Relaxed structures: Fm-3m CaO(100) on F-43m CdTe(100)

4 cells of CaO(100) on 2 of CdTe(100), with [01-1] along [001]; the film is strained by −3.7% and −3.7% in the plane and +2.1% along its normal. The learned potential PET-MAD placed the film on the substrate, for up to three pairs of terminations. DFT then relaxed up to 6 Å on each side of the interface, with the rest of the substrate held and the rest of the film rigid, and the same atoms of each slab alone.

The interface (32 Ca, 14 Cd, 32 O and 14 Te atoms), relaxed in r2SCAN+rVV10:
92
Lattice="4.6152 4.6152 0 -4.6152 4.6152 0 0 0 53.76" pbc="T T F"
Te -0.323 2.311 6.907
Cd 2.305 2.304 6.871
Te 0.319 6.923 6.903
Cd 0 0.001 8.583
Cd 0 4.618 8.587
Te -2.309 4.63 10.234
Te 2.308 4.602 10.233
Cd -2.308 2.308 11.859
Cd 2.308 2.308 11.859
Te 0 2.308 13.49
Te 0 6.923 13.49
Cd 0 0 15.122
Cd 0 4.615 15.122
Te -2.308 4.615 16.754
Te 2.308 4.615 16.754
Cd -2.308 2.308 18.386
Cd 2.308 2.308 18.386
Te 0 2.308 20.017
Te 0 6.923 20.017
Cd 0 0 21.649
Cd 0 4.615 21.649
Te -2.299 4.615 23.265
Te 2.295 4.615 23.263
Cd 2.296 2.309 24.892
Cd 2.296 6.921 24.893
Te -0.012 2.023 26.532
Te -0.012 7.208 26.532
Cd -0.037 4.615 27.344
O -0.062 4.616 29.601
Ca -0.062 2.268 29.824
Ca -0.062 6.964 29.824
Ca -2.422 4.616 29.857
Ca 2.298 4.616 29.865
O 2.246 2.308 29.962
O 4.553 4.616 30.003
O 2.246 6.923 29.962
O -0.062 2.326 32.288
Ca 2.245 2.308 32.286
O -2.353 4.616 32.267
Ca -0.063 4.616 32.312
O 2.227 4.616 32.267
Ca 4.553 4.616 32.31
O -0.063 6.905 32.288
Ca 2.245 6.924 32.286
Ca -0.063 2.308 34.727
O 2.245 2.308 34.727
Ca -2.37 4.616 34.727
O -0.063 4.616 34.727
Ca 2.245 4.616 34.727
O 4.552 4.616 34.727
Ca -0.063 6.923 34.727
O 2.245 6.923 34.727
O -0.063 2.308 37.173
Ca 2.245 2.308 37.173
O -2.37 4.616 37.173
Ca -0.063 4.616 37.173
O 2.245 4.616 37.173
Ca 4.552 4.616 37.173
O -0.063 6.923 37.173
Ca 2.245 6.923 37.173
Ca -0.063 2.308 39.62
O 2.245 2.308 39.62
Ca -2.37 4.616 39.62
O -0.063 4.616 39.62
Ca 2.245 4.616 39.62
O 4.552 4.616 39.62
Ca -0.063 6.923 39.62
O 2.245 6.923 39.62
O -0.063 2.308 42.067
Ca 2.245 2.308 42.067
O -2.37 4.616 42.067
Ca -0.063 4.616 42.067
O 2.245 4.616 42.067
Ca 4.552 4.616 42.067
O -0.063 6.923 42.067
Ca 2.245 6.923 42.067
Ca -0.059 2.309 44.504
O 2.245 2.308 44.487
Ca -2.367 4.617 44.504
O -0.062 4.616 44.487
Ca 2.248 4.617 44.504
O 4.553 4.616 44.487
Ca -0.059 6.925 44.504
O 2.245 6.923 44.487
O -0.063 2.305 46.884
Ca 2.246 2.306 46.931
O -2.37 4.613 46.884
Ca -0.062 4.614 46.931
O 2.245 4.613 46.884
Ca 4.553 4.614 46.931
O -0.063 6.921 46.884
Ca 2.246 6.921 46.931

The strained slab of Fm-3m CaO(100) alone (32 Ca and 32 O atoms), relaxed in r2SCAN+rVV10:
64
Lattice="4.6152 4.6152 0 -4.6152 4.6152 0 0 0 30.24" pbc="T T F"
Ca -0.073 2.31 6.601
O 2.235 2.31 6.629
Ca -2.38 4.618 6.602
O -0.072 4.617 6.629
Ca 2.235 4.617 6.602
O 4.543 4.617 6.629
Ca -0.072 6.925 6.6
O 2.235 6.925 6.629
O -0.073 2.31 9.005
Ca 2.235 2.311 9.017
O -2.38 4.618 9.005
Ca -0.073 4.618 9.017
O 2.235 4.618 9.005
Ca 4.542 4.618 9.017
O -0.073 6.926 9.005
Ca 2.235 6.926 9.017
Ca -0.073 2.311 11.448
O 2.235 2.311 11.448
Ca -2.38 4.619 11.448
O -0.073 4.619 11.448
Ca 2.235 4.619 11.448
O 4.542 4.619 11.448
Ca -0.073 6.926 11.448
O 2.235 6.926 11.448
O -0.073 2.311 13.895
Ca 2.235 2.311 13.895
O -2.38 4.619 13.895
Ca -0.073 4.619 13.895
O 2.235 4.619 13.895
Ca 4.542 4.619 13.895
O -0.073 6.926 13.895
Ca 2.235 6.926 13.895
Ca -0.073 2.311 16.341
O 2.235 2.311 16.341
Ca -2.38 4.619 16.341
O -0.073 4.619 16.341
Ca 2.235 4.619 16.341
O 4.542 4.619 16.341
Ca -0.073 6.926 16.341
O 2.235 6.926 16.341
O -0.073 2.311 18.788
Ca 2.235 2.311 18.788
O -2.38 4.619 18.788
Ca -0.073 4.619 18.788
O 2.235 4.619 18.788
Ca 4.542 4.619 18.788
O -0.073 6.926 18.788
Ca 2.235 6.926 18.788
Ca -0.069 2.312 21.225
O 2.235 2.311 21.208
Ca -2.377 4.62 21.225
O -0.072 4.619 21.208
Ca 2.238 4.62 21.225
O 4.543 4.619 21.208
Ca -0.069 6.927 21.225
O 2.235 6.926 21.208
O -0.073 2.308 23.605
O -2.38 4.616 23.605
O 2.235 4.616 23.605
O -0.073 6.923 23.605
Ca 2.236 2.309 23.652
Ca -0.072 4.616 23.652
Ca 4.543 4.616 23.652
Ca 2.236 6.924 23.652

The interface (32 Ca, 14 Cd, 32 O and 14 Te atoms), relaxed in r2SCAN+rVV10:
92
Lattice="4.6152 4.6152 0 -4.6152 4.6152 0 0 0 57.6" pbc="T T F"
Te -0.024 2.299 7.119
Cd 0.002 0.595 9.19
Cd 0.013 4.02 9.18
Te -2.304 4.622 10.704
Te 2.309 4.622 10.715
Cd -2.283 6.926 12.359
Cd 2.286 6.935 12.361
Te 0 2.308 13.981
Te 0 6.923 13.981
Cd 0 0 15.613
Cd 0 4.615 15.613
Te -2.308 4.615 17.245
Te 2.308 4.615 17.245
Cd -2.308 2.308 18.876
Cd 2.308 2.308 18.876
Te 0 2.308 20.508
Te 0 6.923 20.508
Cd 0 0 22.14
Cd 0 4.615 22.14
Te -2.308 4.615 23.772
Te 2.308 4.615 23.772
Cd 2.305 2.333 25.395
Cd 2.306 6.897 25.396
Te -0.002 2.304 27.042
Te -0.002 6.925 27.041
Cd -3.865 4.615 28.507
Cd -0.747 4.616 28.499
Te -2.298 4.595 30.752
Ca 0.041 4.586 33.434
Ca -2.285 6.906 33.392
Ca 2.33 6.881 33.395
Ca 0.003 9.201 33.434
O 0.022 2.278 33.484
O -2.285 4.585 33.491
O 2.33 4.586 33.463
O 0.022 6.894 33.484
Ca 0.023 2.278 35.842
O 0.022 4.586 35.839
O -2.285 6.893 35.839
Ca 0.022 6.894 35.842
O 2.33 6.894 35.838
O 0.022 9.201 35.839
Ca -2.285 4.586 35.86
Ca 2.33 4.586 35.851
O 0.022 2.279 38.282
O -2.285 4.586 38.282
Ca 0.022 4.586 38.282
O 2.33 4.586 38.282
Ca -2.285 6.894 38.282
O 0.022 6.894 38.282
Ca 2.33 6.894 38.282
Ca 0.022 9.201 38.282
Ca 0.022 2.279 40.729
Ca -2.285 4.586 40.729
O 0.022 4.586 40.729
Ca 2.33 4.586 40.729
O -2.285 6.894 40.729
Ca 0.022 6.894 40.729
O 2.33 6.894 40.729
O 0.022 9.201 40.729
O 0.022 2.279 43.175
O -2.285 4.586 43.175
Ca 0.022 4.586 43.175
O 2.33 4.586 43.175
Ca -2.285 6.894 43.175
O 0.022 6.894 43.175
Ca 2.33 6.894 43.175
Ca 0.022 9.201 43.175
Ca 0.022 2.279 45.622
Ca -2.285 4.586 45.622
O 0.022 4.586 45.622
Ca 2.33 4.586 45.622
O -2.285 6.894 45.622
Ca 0.022 6.894 45.622
O 2.33 6.894 45.622
O 0.022 9.201 45.622
O 0.023 2.279 48.042
O -2.285 4.586 48.042
O 2.33 4.586 48.042
O 0.023 6.894 48.042
Ca 0.026 4.587 48.059
Ca -2.282 6.895 48.059
Ca 2.333 6.895 48.059
Ca 0.026 9.203 48.059
O 0.023 4.583 50.44
O -2.285 6.891 50.44
O 2.33 6.891 50.44
O 0.023 9.199 50.44
Ca 0.023 2.276 50.487
Ca -2.284 4.584 50.487
Ca 2.331 4.584 50.487
Ca 0.024 6.891 50.487
